Relaxed structures: TaVGe

In TaVGe, one V atom in 9 was replaced by Ti, Cr or Sn. All runs used one cell of 27 atoms, in which the atoms and the lattice relaxed.

Ti substituting for V in TaVGe (P-62m), 1 in 9, spin-polarized, relaxed in r2SCAN:
27
Lattice="-6.8047 0.0047 -3.4673 3.3983 5.8954 -3.4673 3.4066 -5.9005 -3.4678" pbc="T T T"
V -0.867 -1.52 -8.672
V 1.75 -0.009 -8.672
Ti -0.871 1.509 -8.672
Ta -2.009 -3.485 -6.943
Ta 1.391 -2.41 -6.931
Ta -2.776 0.005 -6.928
Ge 0.012 -0.02 -6.925
Ta 4.023 -0.002 -6.943
Ta 1.383 2.407 -6.928
Ta -2.019 3.496 -6.938
V 2.531 -4.384 -5.191
Ge -0.002 -3.929 -5.199
Ge -3.392 -1.952 -5.201
Ge 3.404 -1.963 -5.199
V -0.867 -1.508 -5.19
V -5.053 0.009 -5.21
V 1.739 -0.003 -5.19
V -0.87 1.506 -5.208
Ge -3.397 1.972 -5.203
Ge 3.386 1.962 -5.201
Ge -0.009 3.927 -5.203
V 2.519 4.381 -5.21
Ta 1.383 -2.396 -3.469
Ta -2.777 0.005 -3.465
Ge -0.005 0.009 -3.459
Ta 1.384 2.407 -3.465
Ge 0.011 -0.019 -0.019

Ti substituting for V in TaVGe (P-62m), 1 in 9, spin-polarized, relaxed in PBEsol:
27
Lattice="-6.7586 0.0079 -3.4332 3.3725 5.8571 -3.4332 3.3863 -5.8653 -3.4334" pbc="T T T"
V -0.858 -1.505 -8.585
V 1.733 -0.009 -8.585
Ti -0.86 1.489 -8.586
Ta -1.987 -3.451 -6.876
Ta 1.388 -2.404 -6.863
Ta -2.767 0.006 -6.857
Ta 3.982 -0.004 -6.876
Ta 1.378 2.4 -6.857
Ta -2.008 3.478 -6.862
Ge 0.018 -0.031 -6.845
Ge 0 -3.906 -5.15
Ge 3.383 -1.953 -5.15
V -5.014 0.012 -5.168
V -0.864 1.497 -5.16
Ge -3.377 1.963 -5.151
Ge -0.012 3.906 -5.151
V 2.497 4.349 -5.168
V 2.516 -4.359 -5.14
Ge -3.37 -1.935 -5.148
V -0.859 -1.507 -5.13
V 1.734 -0.009 -5.13
Ge 3.361 1.951 -5.148
Ta 1.374 -2.38 -3.44
Ta -2.764 0.013 -3.433
Ge -0.007 0.012 -3.426
Ta 1.371 2.401 -3.433
Ge 0.015 -0.026 -0.03

Cr substituting for V in TaVGe (P-62m), 1 in 9, spin-polarized, relaxed in r2SCAN:
27
Lattice="-6.7706 -0.0035 -3.4768 3.3883 5.8618 -3.4768 3.3821 -5.858 -3.4764" pbc="T T T"
V -0.865 -1.478 -8.692
V 1.712 0.01 -8.692
Cr -0.859 1.488 -8.688
Ta -1.983 -3.462 -6.963
Ta 1.379 -2.388 -6.957
Ta 3.99 -0.014 -6.963
Ta -2.782 -0.026 -6.938
Ge -0.007 0.012 -6.941
Ta 1.414 2.396 -6.938
Ta -2.014 3.489 -6.937
V 2.518 -4.361 -5.242
Ge 0.002 -3.91 -5.218
Ge -3.394 -1.979 -5.206
Ge 3.385 -1.957 -5.218
V -0.873 -1.502 -5.217
V -5.039 -0.012 -5.215
V 1.738 0.005 -5.217
V -0.869 1.505 -5.192
Ge 3.411 1.95 -5.206
Ge -3.386 1.952 -5.22
Ge 0.002 3.909 -5.22
V 2.53 4.358 -5.215
Ge 3.372 -5.841 -3.485
Ta 1.376 -2.383 -3.489
Ta -2.768 -0.002 -3.481
Ge 0.005 -0.008 -3.482
Ta 1.385 2.396 -3.481

Cr substituting for V in TaVGe (P-62m), 1 in 9, spin-polarized, relaxed in PBEsol:
27
Lattice="-6.7635 -0.0083 -3.3932 3.3889 5.8532 -3.3932 3.3748 -5.8454 -3.3937" pbc="T T T"
Ge -0.016 0.027 -10.154
V -0.881 -1.501 -8.482
V 1.741 0.013 -8.482
Cr -0.878 1.521 -8.479
Ta -1.994 -3.48 -6.787
Ta 1.369 -2.37 -6.793
Ta -2.754 -0.028 -6.784
Ge -0.016 0.027 -6.808
Ta 4.011 -0.013 -6.787
Ta 1.401 2.371 -6.784
Ta -2.008 3.478 -6.785
V 2.507 -4.342 -5.097
Ge 0.004 -3.899 -5.09
Ge -3.386 -1.975 -5.083
Ge 3.375 -1.953 -5.09
V -0.874 -1.499 -5.109
V -5.032 -0.014 -5.073
V 1.735 0.007 -5.109
V -0.872 1.51 -5.089
Ge -3.38 1.941 -5.097
Ge 3.403 1.944 -5.083
Ge 0.009 3.898 -5.097
V 2.528 4.351 -5.073
Ta 1.376 -2.384 -3.388
Ta -2.749 -0.006 -3.395
Ge 0.004 -0.006 -3.399
Ta 1.38 2.377 -3.395

Sn substituting for V in TaVGe (P-62m), 1 in 9, spin-polarized, relaxed in r2SCAN:
27
Lattice="-6.8012 0.0123 -3.4991 3.3899 5.8962 -3.4991 3.4135 -5.9124 -3.5036" pbc="T T T"
Sn -0.844 1.462 -8.801
V -0.874 -1.471 -8.741
V 1.711 0.022 -8.741
Ta -1.942 -3.463 -7.02
Ta 1.414 -2.449 -6.991
Ta -2.798 0.04 -6.994
Ta 3.97 -0.049 -7.02
Ta 1.364 2.443 -6.994
Ta -2.004 3.471 -6.989
Ge 0.066 -0.114 -6.882
V 2.548 -4.414 -5.272
Ge -3.367 -1.839 -5.254
V -5.028 0.038 -5.312
Ge -3.397 2.011 -5.251
Ge 3.277 1.997 -5.254
Ge -0.043 3.948 -5.251
V 2.481 4.373 -5.312
Ge 0.016 -3.946 -5.239
Ge 3.409 -1.987 -5.239
V -0.868 -1.555 -5.191
V 1.781 -0.026 -5.191
V -0.869 1.506 -5.212
Ta 1.375 -2.382 -3.521
Ta -2.782 0.049 -3.49
Ge 0.005 -0.008 -3.502
Ta 1.349 2.434 -3.49
Ge 0.084 -0.145 -0.119

Sn substituting for V in TaVGe (P-62m), 1 in 9, spin-polarized, relaxed in PBEsol:
27
Lattice="-6.787 0.0146 -3.429 3.3808 5.885 -3.429 3.4112 -5.9083 -3.4389" pbc="T T T"
V -0.845 -1.457 -8.587
V 1.684 0.003 -8.587
Sn -0.846 1.466 -8.631
Ta -1.898 -3.483 -6.87
Ta 1.423 -2.464 -6.853
Ta 3.965 -0.097 -6.87
Ta -2.778 0.045 -6.854
Ta 1.35 2.428 -6.854
Ta -2.02 3.499 -6.849
Ge 0.074 -0.128 -6.709
Ge -3.397 2.014 -5.156
Ge -0.046 3.948 -5.156
Ge 0.018 -3.97 -5.115
Ge 3.429 -2 -5.115
Ge -3.362 -1.812 -5.135
V -0.877 -1.601 -5.069
V 1.826 -0.041 -5.069
V -0.876 1.516 -5.066
Ge 3.25 2.006 -5.135
Ta 1.357 -2.35 -3.48
Ge 0.014 -0.024 -3.453
Ta -2.726 0.082 -3.414
Ta 1.292 2.402 -3.414
V -0.917 -1.526 -1.799
V 1.78 0.031 -1.799
V -0.876 1.517 -1.807
Ge 0.07 -0.121 -0.162
